Relaxed surfaces of ZnGeO3 (R3c)

Miller indices refer to the conventional cell with roughly a = 5.1 Å, c = 13.1 Å. A slab's termination, or an adsorbate's site, needn't be the most stable one. Unless it was free, the lattice is the bulk crystal's, which may come from another functional.

A (11-20) slab (10 Ge, 30 O and 10 Zn atoms), relaxed in r2SCAN+rVV10:
50
Lattice="5.2095 0 0 0.3974 7.2145 0 0 0 25.9515" pbc="T T F"
O 3.608 5.786 6.893
O 1.358 1.563 7.052
O 4.434 3.26 7.222
Zn 2.432 3.143 7.538
Zn 2.343 6.95 7.706
Ge 4.825 5.012 7.828
Ge 5.086 1.716 8.067
O 1.324 4.648 8.232
O 5.49 7.091 8.342
O 3.394 1.903 8.92
O 4.184 4.794 9.546
O 0.787 2.03 9.658
O 2.607 6.931 9.841
Zn 0.401 7.129 10.297
Ge 2.496 1.591 10.433
Zn 0.303 3.693 10.483
Ge 2.776 5.271 10.58
O 2.469 3.441 11.022
O 1.022 5.537 11.34
O 4.024 1.042 11.434
O 1.461 1.113 11.998
O 3.664 5.563 12.132
O 5.098 3.383 12.391
Ge 5.147 1.591 12.908
Zn 2.914 3.613 12.944
Zn 2.715 0.006 13.007
Ge 5.346 5.199 13.043
O 5.296 6.99 13.56
O 3.465 1.956 13.82
O 1.66 4.721 13.953
O 4.223 4.649 14.518
O 0.824 1.929 14.612
O 2.668 7.048 14.93
Ge 2.578 1.664 15.371
Zn 0.105 0.086 15.469
Ge 2.695 5.198 15.519
Zn 0.202 3.521 15.655
O 2.408 3.323 16.11
O 0.985 5.637 16.294
O 3.985 1.187 16.405
O 3.592 5.511 17.031
O 5.291 3.484 17.61
O 1.125 1.04 17.72
Ge 5.285 5.324 17.884
Ge 4.627 1.405 18.124
Zn 2.144 3.343 18.245
Zn 2.63 6.75 18.413
O 4.633 6.868 18.729
O 1.557 5.17 18.899
O 3.409 2.179 19.059

A (01-15) slab (20 Ge, 60 O and 20 Zn atoms), relaxed in r2SCAN+rVV10 with the first 38 atoms held:
100
Lattice="8.7906 0 0 -2.8517 9.599 0 0 0 25.0903" pbc="T T F"
O 6.154 3.488 10.54
O 4.728 8.288 10.54
Zn 3.199 0.95 10.689
Zn 1.773 5.75 10.689
Ge 0.124 0.037 10.961
Ge -1.302 4.836 10.961
O 1.345 1.442 11.127
O -0.081 6.241 11.127
O 5.353 0.972 11.43
O 3.927 5.772 11.43
O -0.187 3.507 11.655
O -1.613 8.307 11.655
Zn 4.742 4.02 11.804
Zn 3.317 8.82 11.804
Ge 1.668 3.107 12.076
Ge 0.242 7.907 12.076
O 3.457 2.597 12.242
O 2.032 7.396 12.242
O 7.985 0.379 12.545
O 6.559 5.178 12.545
O 3.302 0.03 12.77
O 1.876 4.829 12.77
Zn 7.712 2.291 12.919
Zn 6.286 7.091 12.919
Ge 4.637 1.378 13.191
Ge 3.211 6.177 13.191
O 5.858 2.782 13.358
O 4.432 7.582 13.358
O 1.076 2.313 13.66
O -0.35 7.112 13.66
O 5.752 0.049 13.885
O 4.326 4.848 13.885
Zn 1.891 0.562 14.034
Zn 0.465 5.361 14.034
Ge 6.181 4.448 14.306
Ge 4.755 9.247 14.306
O -0.82 3.937 14.473
O -2.246 8.737 14.473
O 0.079 0.25 6.806
O -1.456 4.929 6.841
O 3.98 3.142 7.087
Zn 4.635 1.32 7.402
O 1.658 4.868 7.433
Zn 5.825 4.023 7.616
Zn 3.165 6.025 7.597
O 0.256 9.558 7.623
Ge 1.438 0.498 7.806
Ge -0.043 5.247 7.755
Zn 4.629 9.036 7.813
O 2.664 9.184 7.947
O 4.723 7.113 8.045
O 6.353 2.16 8.137
O 0.05 7.028 8.147
O 1.62 2.216 8.275
Ge 3.085 3.362 8.668
Ge 1.352 8.228 8.667
O 4.203 4.835 8.918
O -0.444 4.451 9.311
O -1.948 9.226 9.287
O 2.478 6.936 9.355
O 4.129 2.034 9.467
Zn 0.24 2.671 9.59
Zn -1.258 7.452 9.583
Ge 4.593 6.565 9.811
Ge 6.041 1.885 9.871
O 7.758 1.235 10.058
O 6.335 6.058 10.052
O 2.104 3.817 10.281
O 0.637 8.666 10.286
O 3.638 1.791 14.736
Zn 3.176 3.691 14.811
O 2.279 6.467 14.766
Zn 1.781 8.287 14.771
O 6.357 6.123 15.049
O 7.854 1.268 15.139
Ge 0.324 2.773 15.534
Ge -1.094 7.507 15.525
O 1.571 4.104 15.683
O 0.204 8.987 15.677
O 5.518 3.541 15.81
O 4.101 8.341 15.808
O 0.032 6.216 16.098
O 1.505 1.333 16.349
Ge 3.355 1.159 16.412
Zn 5.11 6.72 16.439
Zn 6.581 1.962 16.543
O 5.09 0.666 16.823
O 3.69 5.43 16.945
Ge 1.702 5.819 16.87
O -0.615 2.901 17.044
O -2.096 7.831 16.995
Zn 0.22 0.076 17.182
Ge 3.224 8.834 17.301
Ge 4.713 4.018 17.364
O 3.583 2.647 17.467
O 2.125 7.53 17.525
Zn -0.815 4.658 17.908
O 7.33 0.086 18.127
O 6.048 4.568 18.297
O 0.986 5.106 18.275

A (01-15) slab (32 Ge, 96 O and 32 Zn atoms), relaxed in r2SCAN+rVV10 with the first 58 atoms held:
160
Lattice="8.7906 0 0 -2.8517 9.599 0 0 0 31.7804" pbc="T T F"
O 3.302 0.03 12.77
O 1.876 4.829 12.77
Zn 7.712 2.291 12.919
Zn 6.286 7.091 12.919
Ge 4.637 1.378 13.191
Ge 3.211 6.177 13.191
O 5.858 2.782 13.358
O 4.432 7.582 13.358
O 1.076 2.313 13.66
O -0.35 7.112 13.66
O 5.752 0.049 13.885
O 4.326 4.848 13.885
Zn 1.891 0.562 14.034
Zn 0.465 5.361 14.034
Ge 6.181 4.448 14.306
Ge 4.755 9.247 14.306
O -0.82 3.937 14.473
O -2.246 8.737 14.473
O 3.708 1.72 14.775
O 2.282 6.519 14.775
O 7.815 1.37 15
O 6.389 6.17 15
Zn 3.434 3.632 15.149
Zn 2.008 8.431 15.149
Ge 0.36 2.718 15.421
Ge -1.066 7.518 15.421
O 1.58 4.123 15.588
O 0.154 8.923 15.588
O 5.589 3.654 15.89
O 4.163 8.453 15.89
O 1.474 1.389 16.115
O 0.048 6.189 16.115
Zn 6.404 1.902 16.264
Zn 4.978 6.702 16.264
Ge 3.329 0.989 16.536
Ge 1.903 5.789 16.536
O 5.119 0.479 16.703
O 3.693 5.278 16.703
O -0.57 3.06 17.005
O -1.996 7.86 17.005
O 3.537 2.711 17.23
O 2.111 7.511 17.23
Zn 0.583 0.173 17.379
Zn -0.843 4.973 17.379
Ge 4.873 4.059 17.651
Ge 3.447 8.859 17.651
O 7.519 0.664 17.818
O 6.093 5.464 17.818
O 2.737 0.195 18.12
O 1.311 4.994 18.12
O 5.987 2.73 18.345
O 4.561 7.53 18.345
Zn 2.126 3.243 18.494
Zn 0.7 8.043 18.494
Ge 7.842 2.33 18.766
Ge 6.416 7.129 18.766
O 0.841 1.819 18.933
O -0.585 6.619 18.933
O 0.073 0.238 6.805
O 7.295 4.945 6.847
O 3.965 3.109 7.097
Zn 4.654 1.31 7.439
O 1.608 4.868 7.396
Zn 5.787 4.047 7.612
Zn 3.116 6 7.593
O 0.247 9.561 7.639
Ge 1.426 0.489 7.816
Ge -0.077 5.258 7.752
Zn 4.621 9 7.781
O 2.661 9.175 7.932
O 4.69 7.081 8.022
O 0.025 7.035 8.146
O 6.334 2.223 8.204
O 1.604 2.208 8.277
Ge 3.087 3.317 8.683
Ge 1.34 8.229 8.667
O 4.189 4.812 8.918
O -0.455 4.456 9.321
O 2.45 6.917 9.346
O -1.989 9.218 9.29
O 4.11 2.032 9.526
Zn 0.229 2.668 9.596
Zn -1.249 7.468 9.61
Ge 4.571 6.549 9.787
Ge 6.03 1.94 9.931
O 6.32 6.074 10.046
O 7.745 1.255 10.078
O 2.093 3.789 10.27
O 0.625 8.672 10.277
O 4.698 8.258 10.532
O 6.166 3.541 10.678
Zn 1.763 5.684 10.673
Zn 3.161 0.936 10.773
Ge 0.058 0.012 10.95
Ge -1.329 4.855 10.951
O -0.081 6.273 11.128
O 1.318 1.438 11.156
O 5.406 0.955 11.399
O 3.886 5.796 11.397
O -0.181 3.54 11.702
O -1.613 8.325 11.69
Zn 4.68 4.057 11.798
Zn 3.306 8.79 11.768
Ge 1.649 3.099 12.052
Ge 0.233 7.891 12.072
O 3.457 2.598 12.273
O 2.018 7.411 12.266
O 7.981 0.369 12.576
O 6.571 5.2 12.582
O 3.967 4.438 19.271
O 2.55 9.205 19.263
O -0.715 4.042 19.519
O -2.128 8.777 19.572
Zn 5.162 1.506 19.671
Zn 3.729 6.349 19.669
Ge 2.06 0.63 19.882
Ge 0.632 5.418 19.854
O 3.276 2.035 19.973
O 1.843 6.794 20.024
O 7.334 1.6 20.411
O 5.87 6.332 20.444
O 1.677 4.072 20.612
Zn 6.548 4.535 20.624
O 0.327 8.886 20.568
Zn 5.278 9.417 20.929
Ge 3.551 3.632 20.971
Ge 2.171 8.445 21.011
O 5.366 3.12 21.166
O 3.953 7.902 21.177
O 1.146 0.917 21.429
Zn 0.508 2.699 21.4
O -0.377 5.843 21.412
Zn -0.943 7.723 21.377
O 5.211 0.533 21.76
O 3.827 5.236 21.849
Ge 6.53 1.949 22.274
Ge 5.111 6.758 22.284
O -0.994 3.412 22.413
O 6.335 8.129 22.449
O 2.937 2.715 22.486
O 1.508 7.554 22.506
O 7.685 0.654 22.824
Ge -0.679 5.186 23.064
O 6.255 5.357 23.058
Zn 3.943 1.111 23.158
Zn 2.541 5.948 23.216
O 1.053 4.66 23.481
Ge 0.527 0.216 23.69
O 5.511 2.25 23.72
O -0.36 9.44 23.682
O 4.128 6.887 23.765
Zn 4.956 4.099 23.877
Ge 2.034 3.232 23.959
Ge 0.665 8.01 24.043
O -0.438 6.633 24.173
O 0.957 1.925 24.274
Zn 3.906 8.617 24.67
O 3.277 4.079 24.806
O 1.985 8.587 24.991
O 5.69 9.106 25.057

A (11-20) slab (14 Ge, 42 O and 14 Zn atoms), relaxed in r2SCAN+rVV10 with the first 26 atoms held:
70
Lattice="5.2095 0 0 0.3974 7.2145 0 0 0 30.9583" pbc="T T F"
O 4.982 3.384 12.383
Ge 5.022 1.612 12.976
Zn 2.793 3.6 12.976
Ge 5.22 5.219 12.976
Zn 2.992 7.208 12.976
O 5.181 6.991 13.568
O 3.338 1.944 13.888
O 1.501 4.698 13.975
O 4.106 4.698 14.48
O 0.733 1.944 14.567
O 2.576 6.991 14.887
Ge 2.417 1.612 15.479
Zn 5.398 3.6 15.479
Ge 2.615 5.219 15.479
Zn 5.596 7.208 15.479
O 2.378 3.384 16.072
O 0.932 5.551 16.391
O 3.907 1.09 16.478
O 1.302 1.09 16.984
O 3.536 5.551 17.071
O 4.982 3.384 17.39
Ge 5.022 1.612 17.983
Zn 2.793 3.6 17.983
Ge 5.22 5.219 17.983
Zn 2.992 7.208 17.983
O 5.181 6.991 18.575
O 3.491 5.771 6.912
O 1.256 1.565 7.059
O 4.333 3.259 7.234
Zn 2.333 3.147 7.563
Zn 2.27 6.981 7.724
Ge 4.726 5.025 7.854
Ge 4.976 1.711 8.064
O 1.213 4.622 8.3
O 5.382 7.077 8.348
O 3.281 1.893 8.934
O 4.055 4.765 9.547
O 0.668 2.003 9.661
O 2.502 6.923 9.84
Zn 5.511 7.181 10.319
Ge 2.382 1.589 10.457
Zn 5.387 3.667 10.473
Ge 2.644 5.255 10.558
O 2.335 3.436 11.04
O 0.894 5.546 11.324
O 3.889 1.048 11.468
O 1.315 1.101 11.994
O 3.531 5.551 12.113
O 3.332 1.944 18.845
O 1.513 4.708 18.964
O 4.088 4.655 19.491
O 0.695 1.939 19.635
O 2.534 7.044 19.918
Ge 2.446 1.648 20.4
Zn 5.188 0.06 20.485
Ge 2.58 5.196 20.502
Zn 5.312 3.574 20.639
O 2.303 3.316 21.118
O 0.867 5.61 21.297
O 3.856 1.157 21.411
O 3.48 5.5 22.024
O 5.183 3.47 22.611
O 1.014 1.015 22.659
Ge 5.174 5.318 22.894
Ge 4.527 1.417 23.104
Zn 2.071 3.374 23.234
Zn 2.532 6.755 23.396
O 4.532 6.867 23.725
O 1.455 5.172 23.899
O 3.293 2.163 24.046
